Relaxed structures: Li2ReCl6

In Li2ReCl6, a fraction x of the Cl atoms was replaced by Br. Every composition used one cell of 9 atoms with 6 of these sites, and the atoms and the lattice relaxed.

Li2ReCl6 (R-3), spin-polarized, relaxed in r2SCAN+rVV10 (our DFT code):
{"group": "R-3", "cell": {"a": 6.192, "c": 17.254}, "sites": [["Cl", "18f", 0.003, 0.6882, 0.0787], ["Li", "6c", 0, 0, 0.3322], ["Re", "3a", 0, 0, 0]]}

Li2ReBr2Cl4 (P-1), spin-polarized, not the ground state, relaxed in rVV10 (our DFT code):
{"group": "P-1", "cell": {"a": 6.33, "b": 6.37, "c": 6.796, "alpha": 63.57, "beta": 65.66, "gamma": 60.3}, "sites": [["Br", "2i", 0.249, 0.5944, 0.2616], ["Cl", "2i", 0.0681, 0.7623, 0.7719], ["Cl", "2i", 0.379, 0.0736, 0.7714], ["Li", "2i", 0.3248, 0.3259, 0.0026], ["Re", "1a", 0, 0, 0]]}

Li2ReBr4Cl2 (P-1), spin-polarized, not the ground state, relaxed in rVV10 (our DFT code):
{"group": "P-1", "cell": {"a": 6.458, "b": 6.481, "c": 7.058, "alpha": 90.23, "beta": 116.75, "gamma": 119.7}, "sites": [["Br", "2i", 0.1475, 0.2393, 0.749], ["Br", "2i", 0.1634, 0.4003, 0.2505], ["Cl", "2i", 0.4577, 0.0753, 0.221], ["Li", "2i", 0.346, 0.6855, 0.005], ["Re", "1a", 0, 0, 0]]}

Li2ReBr4Cl2 (P-1), spin-polarized, not the ground state, relaxed in BEEF-vdW (VASP):
{"group": "P-1", "cell": {"a": 6.543, "b": 6.587, "c": 7.425, "alpha": 90.23, "beta": 115.91, "gamma": 119.75}, "sites": [["Br", "2i", 0.1532, 0.2389, 0.7661], ["Br", "2i", 0.1544, 0.3902, 0.234], ["Cl", "2i", 0.445, 0.0711, 0.2051], ["Li", "2i", 0.3468, 0.6888, 0.0119], ["Re", "1a", 0, 0, 0]]}

Li2ReBr5Cl (P1), spin-polarized, not the ground state, relaxed in rVV10 (our DFT code):
9
Lattice="3.2555 1.9238 6.0508 -3.2895 1.9366 6.0629 -0.0058 -3.7403 6.0245" pbc="T T T"
Li 0.051 0.037 5.948
Re 3.243 1.904 6.068
Br 1.012 -1.959 7.522
Br -2.216 0.135 7.545
Br 1.161 1.899 7.546
Br -1.245 -1.796 10.579
Br 2.182 -0.049 10.582
Cl -1.035 2.093 10.766
Li -0.057 0.139 12.047

Li2ReBr6 (R-3), spin-polarized, not the ground state, relaxed in rVV10 (our DFT code):
{"group": "R-3", "cell": {"a": 6.607, "c": 18.254}, "sites": [["Br", "18f", 0.0043, 0.3177, 0.0816], ["Li", "6c", 0, 0, 0.3317], ["Re", "3a", 0, 0, 0]]}

Li2ReBr6 (R-3), spin-polarized, not the ground state, relaxed in BEEF-vdW (VASP):
{"group": "R-3", "cell": {"a": 6.701, "c": 19.518}, "sites": [["Br", "18f", 0.0027, 0.6903, 0.0756], ["Li", "6c", 0, 0, 0.3311], ["Re", "3a", 0, 0, 0]]}
